Relaxed structures: Fm-3m Pd(111) on Pnma Ni2Si(001)

8 cells of Pd(111) on 3 of Ni2Si(001), with [1-21] along [100]; the film is strained by +2.9% and +0.6% in the plane and −1.5% along its normal. The learned potential PET-MAD placed the film on the substrate, for up to three pairs of terminations. DFT then relaxed up to 6 Å on each side of the interface, with the rest of the substrate held and the rest of the film rigid, and the same atoms of each slab alone.

The interface (Ni48Pd48Si24), relaxed in r2SCAN+rVV10:
120
Lattice="0 4.9128 0 -11.094 0 0 0 0 40.32" pbc="T T F"
Ni -8.32 0.114 7.305
Ni -4.622 0.114 7.305
Ni -0.924 0.114 7.305
Ni -8.321 2.608 7.764
Ni -4.623 2.608 7.764
Ni -0.925 2.608 7.764
Si -10.17 1.34 8.079
Si -6.472 1.34 8.079
Si -2.774 1.34 8.079
Ni -10.169 4.005 8.624
Ni -6.471 4.005 8.624
Ni -2.774 4.005 8.624
Ni -8.321 0.775 9.558
Ni -4.623 0.775 9.558
Ni -0.925 0.775 9.558
Si -8.319 3.423 9.87
Si -4.622 3.423 9.87
Si -0.923 3.423 9.87
Ni -10.169 2.183 10.521
Ni -6.471 2.183 10.521
Ni -2.773 2.183 10.521
Ni -10.171 4.636 11.11
Ni -6.473 4.636 11.11
Ni -2.775 4.636 11.11
Si -8.32 0.968 11.787
Si -4.622 0.968 11.787
Si -0.924 0.968 11.787
Ni -8.321 3.257 12.151
Ni -4.623 3.257 12.151
Ni -0.925 3.257 12.151
Ni -10.169 1.616 12.981
Ni -6.471 1.616 12.981
Ni -2.773 1.616 12.981
Si -10.169 3.886 13.361
Si -6.471 3.886 13.361
Si -2.773 3.886 13.361
Ni -8.32 0.21 14.008
Ni -4.622 0.21 14.008
Ni -0.924 0.21 14.008
Ni -8.32 2.667 14.616
Ni -4.622 2.667 14.616
Ni -0.924 2.667 14.616
Si -10.169 1.418 15.247
Si -6.459 1.423 15.264
Si -2.786 1.423 15.264
Ni -10.169 4.074 15.626
Ni -6.449 4.071 15.646
Ni -2.796 4.071 15.646
Ni -8.313 0.835 16.466
Ni -4.622 0.833 16.525
Ni -0.931 0.835 16.466
Si -8.312 3.485 16.839
Si -0.933 3.485 16.839
Si -4.622 3.487 16.946
Ni -10.169 2.239 17.448
Ni -6.465 2.242 17.492
Ni -2.78 2.242 17.492
Ni -10.169 4.692 18.085
Ni -6.457 4.7 18.117
Ni -2.788 4.7 18.118
Si -8.33 0.977 18.743
Si -0.914 0.977 18.742
Si -4.622 1.041 18.86
Ni -8.342 3.255 19.1
Ni -0.902 3.255 19.099
Ni -4.622 3.319 19.3
Ni -10.17 1.613 19.881
Ni -6.549 1.642 19.937
Ni -2.696 1.642 19.938
Si -10.17 4.019 20.281
Si -6.614 4.07 20.326
Si -2.629 4.068 20.327
Pd -4.624 0.363 21.329
Pd -8.704 2.886 21.774
Pd -0.55 2.887 21.77
Pd -7.413 0.437 22.073
Pd -1.84 0.438 22.076
Pd -10.174 0.465 22.114
Pd -5.935 2.814 22.117
Pd -3.319 2.814 22.116
Pd -10.174 3.638 24.184
Pd -7.423 3.66 24.244
Pd -1.832 3.659 24.244
Pd -8.781 1.243 24.276
Pd -5.992 1.183 24.256
Pd -3.263 1.184 24.256
Pd -0.472 1.243 24.276
Pd -4.627 3.703 24.287
Pd -8.797 4.52 26.444
Pd -0.458 4.52 26.444
Pd -10.174 2.085 26.471
Pd -7.395 2.069 26.465
Pd -4.628 2.051 26.462
Pd -1.86 2.069 26.465
Pd -6.024 4.514 26.475
Pd -3.23 4.514 26.475
Pd -10.174 0.458 28.656
Pd -7.401 0.458 28.656
Pd -4.627 0.458 28.656
Pd -1.854 0.458 28.656
Pd -8.788 2.914 28.656
Pd -6.014 2.914 28.656
Pd -3.241 2.914 28.656
Pd -0.467 2.914 28.656
Pd -8.787 1.29 30.843
Pd -6.013 1.29 30.843
Pd -3.24 1.29 30.843
Pd -0.466 1.29 30.843
Pd -10.174 3.746 30.843
Pd -7.4 3.746 30.843
Pd -4.627 3.746 30.843
Pd -1.853 3.746 30.843
Pd -10.172 2.116 33.058
Pd -7.398 2.116 33.058
Pd -4.625 2.116 33.058
Pd -1.851 2.116 33.058
Pd -8.785 4.572 33.058
Pd -6.011 4.572 33.058
Pd -3.238 4.572 33.058
Pd -0.464 4.572 33.058

The strained slab of Fm-3m Pd(111) alone (Pd48), relaxed in r2SCAN+rVV10:
48
Lattice="0 4.9128 0 -11.094 0 0 0 0 24" pbc="T T F"
Pd -1.851 0.348 6.505
Pd -10.173 0.351 6.505
Pd -7.404 0.356 6.506
Pd -4.63 0.352 6.505
Pd -8.784 2.807 6.508
Pd -6.011 2.813 6.505
Pd -3.239 2.804 6.507
Pd -0.464 2.807 6.506
Pd -8.789 1.204 8.72
Pd -6.015 1.206 8.721
Pd -3.24 1.2 8.721
Pd -0.469 1.201 8.72
Pd -10.178 3.662 8.722
Pd -7.404 3.662 8.721
Pd -4.632 3.663 8.721
Pd -1.857 3.656 8.72
Pd -10.178 2.054 10.904
Pd -7.403 2.054 10.905
Pd -4.63 2.054 10.905
Pd -1.856 2.053 10.906
Pd -8.792 4.511 10.907
Pd -6.017 4.511 10.907
Pd -3.244 4.509 10.906
Pd -0.472 4.51 10.906
Pd -10.178 0.444 13.093
Pd -7.404 0.444 13.093
Pd -4.631 0.444 13.093
Pd -1.857 0.444 13.093
Pd -8.791 2.9 13.093
Pd -6.017 2.9 13.093
Pd -3.244 2.9 13.093
Pd -0.47 2.9 13.093
Pd -8.79 1.276 15.281
Pd -6.016 1.276 15.281
Pd -3.243 1.276 15.281
Pd -0.469 1.276 15.281
Pd -10.177 3.732 15.281
Pd -7.403 3.732 15.281
Pd -4.63 3.732 15.281
Pd -1.856 3.732 15.281
Pd -10.175 2.101 17.495
Pd -7.401 2.101 17.495
Pd -4.628 2.101 17.495
Pd -1.854 2.101 17.495
Pd -8.788 4.558 17.495
Pd -6.015 4.558 17.495
Pd -3.241 4.558 17.495
Pd -0.468 4.558 17.495

The interface (Ni48Pd48Si24), relaxed in r2SCAN+rVV10:
120
Lattice="0 4.9128 0 -11.094 0 0 0 0 40.32" pbc="T T F"
Ni -10.169 1.605 7.349
Ni -6.471 1.605 7.349
Ni -2.773 1.605 7.349
Si -10.169 3.96 7.558
Si -6.471 3.96 7.558
Si -2.773 3.96 7.558
Ni -8.322 0.251 8.288
Ni -4.624 0.251 8.288
Ni -0.926 0.251 8.288
Ni -8.321 2.745 8.651
Ni -4.623 2.745 8.651
Ni -0.925 2.745 8.651
Si -10.168 1.534 9.517
Si -6.47 1.534 9.517
Si -2.772 1.534 9.517
Ni -10.17 4.099 9.857
Ni -6.472 4.099 9.857
Ni -2.774 4.099 9.857
Ni -8.319 0.856 10.689
Ni -4.621 0.856 10.689
Ni -0.923 0.856 10.689
Si -8.319 3.449 11.02
Si -4.621 3.449 11.02
Si -0.923 3.449 11.02
Ni -10.169 2.253 11.742
Ni -6.471 2.253 11.742
Ni -2.773 2.253 11.742
Ni -10.169 4.702 12.304
Ni -6.471 4.702 12.304
Ni -2.773 4.702 12.304
Si -8.32 1.026 12.951
Si -4.622 1.026 12.951
Si -0.924 1.026 12.951
Ni -8.32 3.296 13.331
Ni -4.622 3.296 13.331
Ni -0.924 3.296 13.331
Ni -10.169 1.616 14.168
Ni -6.471 1.616 14.168
Ni -2.773 1.616 14.168
Si -10.169 3.886 14.548
Si -6.471 3.886 14.548
Si -2.773 3.886 14.548
Ni -8.317 0.218 15.2
Ni -4.626 0.218 15.2
Ni -0.924 0.215 15.193
Ni -8.318 2.659 15.779
Ni -4.624 2.659 15.779
Ni -0.924 2.652 15.768
Si -10.165 1.452 16.49
Si -6.471 1.458 16.494
Si -2.777 1.454 16.491
Ni -10.168 4.09 16.802
Ni -6.471 4.101 16.837
Ni -2.774 4.092 16.802
Ni -8.314 0.834 17.725
Ni -4.627 0.834 17.726
Ni -0.924 0.843 17.716
Si -8.322 3.425 17.947
Si -4.618 3.424 17.946
Si -0.924 3.413 17.926
Ni -10.166 2.16 18.776
Ni -6.471 2.21 18.772
Ni -2.774 2.159 18.781
Ni -10.166 4.658 19.193
Ni -2.774 4.657 19.195
Ni -6.471 4.698 19.328
Si -0.923 0.808 20.117
Si -8.353 0.956 20.105
Si -4.589 0.958 20.104
Ni -0.922 3.221 20.067
Ni -8.371 3.276 20.095
Ni -4.572 3.276 20.093
Pd -6.465 2.1 21.521
Pd -10.583 4.468 21.801
Pd -2.34 4.47 21.805
Pd -9.293 2.023 22.026
Pd -3.63 2.026 22.019
Pd -7.802 4.594 22.046
Pd -5.12 4.596 22.047
Pd -0.914 1.956 22.137
Pd -0.914 0.323 24.227
Pd -9.258 0.387 24.22
Pd -3.664 0.39 24.219
Pd -6.461 0.457 24.232
Pd -10.611 2.864 24.247
Pd -7.824 2.854 24.165
Pd -5.097 2.854 24.164
Pd -2.312 2.864 24.246
Pd -10.623 1.242 26.426
Pd -2.298 1.242 26.426
Pd -7.851 1.258 26.424
Pd -5.07 1.258 26.424
Pd -9.22 3.706 26.422
Pd -6.46 3.705 26.4
Pd -3.701 3.707 26.421
Pd -0.914 3.701 26.447
Pd -9.234 2.101 28.616
Pd -6.46 2.101 28.616
Pd -3.687 2.101 28.616
Pd -0.913 2.101 28.616
Pd -10.62 4.557 28.616
Pd -7.847 4.557 28.616
Pd -5.073 4.557 28.616
Pd -2.3 4.557 28.616
Pd -9.233 0.476 30.803
Pd -6.459 0.476 30.803
Pd -3.686 0.476 30.803
Pd -0.912 0.476 30.803
Pd -10.62 2.933 30.803
Pd -7.846 2.933 30.803
Pd -5.072 2.933 30.803
Pd -2.299 2.933 30.803
Pd -10.618 1.302 33.018
Pd -7.844 1.302 33.018
Pd -5.071 1.302 33.018
Pd -2.297 1.302 33.018
Pd -9.231 3.759 33.018
Pd -6.457 3.759 33.018
Pd -3.684 3.759 33.018
Pd -0.91 3.759 33.018

The interface (Ni48Pd48Si24), relaxed in r2SCAN+rVV10:
120
Lattice="0 4.9128 0 -11.094 0 0 0 0 40.32" pbc="T T F"
Ni -10.171 4.707 7.279
Ni -6.473 4.707 7.279
Ni -2.775 4.707 7.279
Si -8.322 0.964 7.763
Si -4.623 0.964 7.763
Si -0.926 0.964 7.763
Ni -8.323 3.278 8.141
Ni -4.625 3.278 8.141
Ni -0.927 3.278 8.141
Ni -10.171 1.688 8.936
Ni -6.473 1.688 8.936
Ni -2.775 1.688 8.936
Si -10.17 3.917 9.362
Si -6.472 3.917 9.362
Si -2.774 3.917 9.362
Ni -8.323 0.258 10.05
Ni -4.625 0.258 10.05
Ni -0.927 0.258 10.05
Ni -8.322 2.707 10.603
Ni -4.624 2.707 10.603
Ni -0.926 2.707 10.603
Si -10.17 1.476 11.241
Si -6.472 1.476 11.241
Si -2.774 1.476 11.241
Ni -10.171 4.104 11.634
Ni -6.473 4.104 11.634
Ni -2.775 4.104 11.634
Ni -8.32 0.84 12.468
Ni -4.622 0.84 12.468
Ni -0.924 0.84 12.468
Si -8.32 3.483 12.848
Si -4.622 3.483 12.848
Si -0.924 3.483 12.848
Ni -10.169 2.246 13.495
Ni -6.471 2.246 13.495
Ni -2.773 2.246 13.495
Ni -10.169 4.702 14.102
Ni -6.471 4.702 14.102
Ni -2.773 4.702 14.102
Si -8.32 1.026 14.749
Si -4.622 1.026 14.749
Si -0.924 1.026 14.749
Ni -4.634 3.306 15.146
Ni -0.914 3.306 15.147
Ni -8.322 3.31 15.151
Ni -10.167 1.645 15.939
Ni -6.476 1.645 15.939
Ni -2.774 1.657 15.918
Si -10.169 3.872 16.438
Si -6.476 3.872 16.436
Si -2.775 3.878 16.385
Ni -8.323 0.232 16.977
Ni -4.625 0.245 16.953
Ni -0.927 0.245 16.954
Ni -8.325 2.696 17.671
Ni -4.648 2.713 17.675
Ni -0.906 2.712 17.676
Si -10.164 1.312 18.146
Si -6.485 1.315 18.145
Si -2.777 1.369 18.112
Ni -2.778 4.114 18.645
Ni -10.145 4.066 18.758
Ni -6.507 4.069 18.754
Ni -4.588 0.784 19.427
Ni -0.973 0.779 19.43
Ni -8.324 0.764 19.467
Ni -2.784 2.215 20.13
Si -4.617 3.57 20.064
Si -0.943 3.566 20.074
Ni -10.291 2.083 20.187
Ni -6.363 2.093 20.185
Si -8.329 3.396 20.212
Pd -2.801 4.766 21.424
Pd -11.073 0.024 21.828
Pd -5.637 0.007 21.803
Pd -8.358 0.166 21.947
Pd -4.322 2.332 22.052
Pd -1.284 2.349 22.068
Pd -7.066 2.612 22.341
Pd -9.647 2.624 22.351
Pd -4.181 4.147 24.121
Pd -1.443 4.153 24.134
Pd -2.812 1.64 24.2
Pd -5.559 1.678 24.332
Pd -0.061 1.685 24.343
Pd -6.949 4.255 24.341
Pd -9.767 4.262 24.351
Pd -8.356 1.7 24.451
Pd -2.814 3.282 26.42
Pd -4.177 0.814 26.466
Pd -1.449 0.819 26.469
Pd -6.947 0.873 26.548
Pd -5.555 3.318 26.484
Pd -0.07 3.323 26.49
Pd -8.358 3.357 26.531
Pd -9.77 0.877 26.552
Pd -8.36 0.004 28.691
Pd -5.586 0.004 28.691
Pd -2.813 0.004 28.691
Pd -0.039 0.004 28.691
Pd -9.746 2.461 28.691
Pd -6.973 2.461 28.691
Pd -4.199 2.461 28.691
Pd -1.426 2.461 28.691
Pd -8.359 1.629 30.879
Pd -5.585 1.629 30.879
Pd -2.812 1.629 30.879
Pd -0.038 1.629 30.879
Pd -9.745 4.085 30.879
Pd -6.972 4.085 30.879
Pd -4.198 4.085 30.879
Pd -1.425 4.085 30.879
Pd -9.744 0.803 33.093
Pd -6.97 0.803 33.093
Pd -4.197 0.803 33.093
Pd -1.423 0.803 33.093
Pd -8.357 3.259 33.093
Pd -5.583 3.259 33.093
Pd -2.81 3.259 33.093
Pd -0.036 3.259 33.093
